Relaxed structures: P6/mmm TaB2(10-11) on Pmmn Cu3Al(021)

7 cells of TaB2(10-11) on 2 of Cu3Al(021), with [10-1-2] along [100]; the film is strained by −1.8% and −4.2% in the plane and +1.4% along its normal. The learned potential PET-MAD placed the film on the substrate, for up to three pairs of terminations. DFT then relaxed up to 6 Å on each side of the interface, with the rest of the substrate held and the rest of the film rigid, and the same atoms of each slab alone.

The strained slab of P6/mmm TaB2(10-11) alone (84 B and 42 Ta atoms), relaxed in r2SCAN+rVV10:
126
Lattice="-8.3503 0 0 -4.1751 -10.3395 0 0 0 25.6" pbc="T T F"
B -7.186 -9.93 7.195
B -11.36 -8.451 7.195
B -7.186 -6.969 7.194
B -3.011 -5.491 7.195
B -7.187 -4.021 7.193
B -3.007 -2.54 7.199
B -7.186 -1.059 7.194
B -6.542 -8.45 7.409
B -10.717 -6.973 7.412
B -6.543 -2.541 7.407
B -10.72 -9.926 7.47
B -6.545 -5.496 7.464
B -2.371 -4.017 7.474
B -2.371 -1.065 7.478
Ta -4.763 -9.925 7.64
Ta -8.937 -8.448 7.637
Ta -4.762 -6.974 7.637
Ta -8.939 -5.497 7.639
Ta -4.764 -4.016 7.639
Ta -8.935 -2.541 7.637
Ta -4.764 -1.067 7.639
B -9.626 -9.927 9.306
B -5.452 -8.45 9.306
B -9.628 -6.973 9.306
B -5.451 -5.495 9.307
B -9.627 -4.019 9.306
B -5.452 -2.541 9.307
B -1.277 -1.064 9.306
Ta -7.235 -9.925 9.643
Ta -11.409 -8.448 9.646
Ta -7.234 -6.969 9.646
Ta -3.059 -5.492 9.644
Ta -7.234 -4.018 9.644
Ta -3.059 -2.539 9.646
Ta -7.234 -1.06 9.645
B -4.875 -9.926 9.986
B -9.048 -8.448 9.986
B -4.873 -6.973 9.986
B -9.05 -5.496 9.986
B -4.874 -4.017 9.986
B -9.049 -2.541 9.987
B -4.875 -1.065 9.986
B -12.086 -9.926 11.373
B -7.911 -8.449 11.373
B -3.736 -6.971 11.373
B -7.911 -5.494 11.373
B -3.736 -4.018 11.373
B -7.91 -2.541 11.373
B -3.736 -1.063 11.373
Ta -9.722 -9.923 11.76
Ta -5.546 -8.446 11.76
Ta -9.721 -6.969 11.76
Ta -5.546 -5.492 11.761
Ta -9.721 -4.015 11.76
Ta -5.545 -2.538 11.761
Ta -1.371 -1.061 11.761
B -7.372 -9.929 12.108
B -11.547 -8.452 12.108
B -7.372 -6.974 12.108
B -3.196 -5.497 12.108
B -7.372 -4.02 12.108
B -3.196 -2.543 12.108
B -7.372 -1.066 12.108
B -6.272 -9.929 13.508
B -10.447 -8.452 13.508
B -6.272 -6.975 13.508
B -10.447 -5.498 13.508
B -6.272 -4.021 13.508
B -2.097 -2.544 13.508
B -6.272 -1.067 13.508
Ta -12.266 -9.929 13.862
Ta -8.091 -8.452 13.862
Ta -3.916 -6.975 13.862
Ta -8.091 -5.498 13.862
Ta -3.915 -4.021 13.862
Ta -8.091 -2.544 13.862
Ta -3.916 -1.067 13.862
B -9.908 -9.928 14.212
B -5.733 -8.451 14.212
B -9.908 -6.974 14.212
B -5.733 -5.497 14.212
B -9.908 -4.02 14.212
B -5.733 -2.543 14.212
B -1.557 -1.066 14.212
B -8.781 -9.929 15.604
B -4.606 -8.452 15.604
B -8.781 -6.975 15.604
B -4.606 -5.497 15.604
B -8.781 -4.02 15.604
B -4.606 -2.543 15.604
B -0.431 -1.066 15.604
Ta -6.42 -9.93 15.959
Ta -10.595 -8.453 15.959
Ta -6.42 -6.975 15.959
Ta -2.245 -5.498 15.959
Ta -6.42 -4.021 15.959
Ta -2.245 -2.544 15.959
Ta -6.42 -1.067 15.959
B -4.032 -9.928 16.289
B -8.207 -8.451 16.289
B -4.032 -6.974 16.289
B -8.207 -5.497 16.289
B -4.032 -4.02 16.289
B -8.207 -2.543 16.289
B -4.032 -1.066 16.289
Ta -8.924 -9.928 17.949
Ta -4.749 -8.451 17.949
Ta -8.924 -6.974 17.949
Ta -4.749 -5.497 17.949
Ta -8.924 -4.02 17.949
Ta -4.749 -2.543 17.949
Ta -0.574 -1.066 17.949
B -11.3 -9.928 17.988
B -7.125 -8.45 17.988
B -2.949 -6.973 17.988
B -7.125 -5.496 17.988
B -2.949 -4.019 17.988
B -7.125 -2.542 17.988
B -2.949 -1.065 17.988
B -6.491 -9.928 18.386
B -10.667 -8.451 18.386
B -6.491 -6.974 18.386
B -2.316 -5.497 18.386
B -6.491 -4.02 18.386
B -2.316 -2.543 18.386
B -6.491 -1.066 18.386
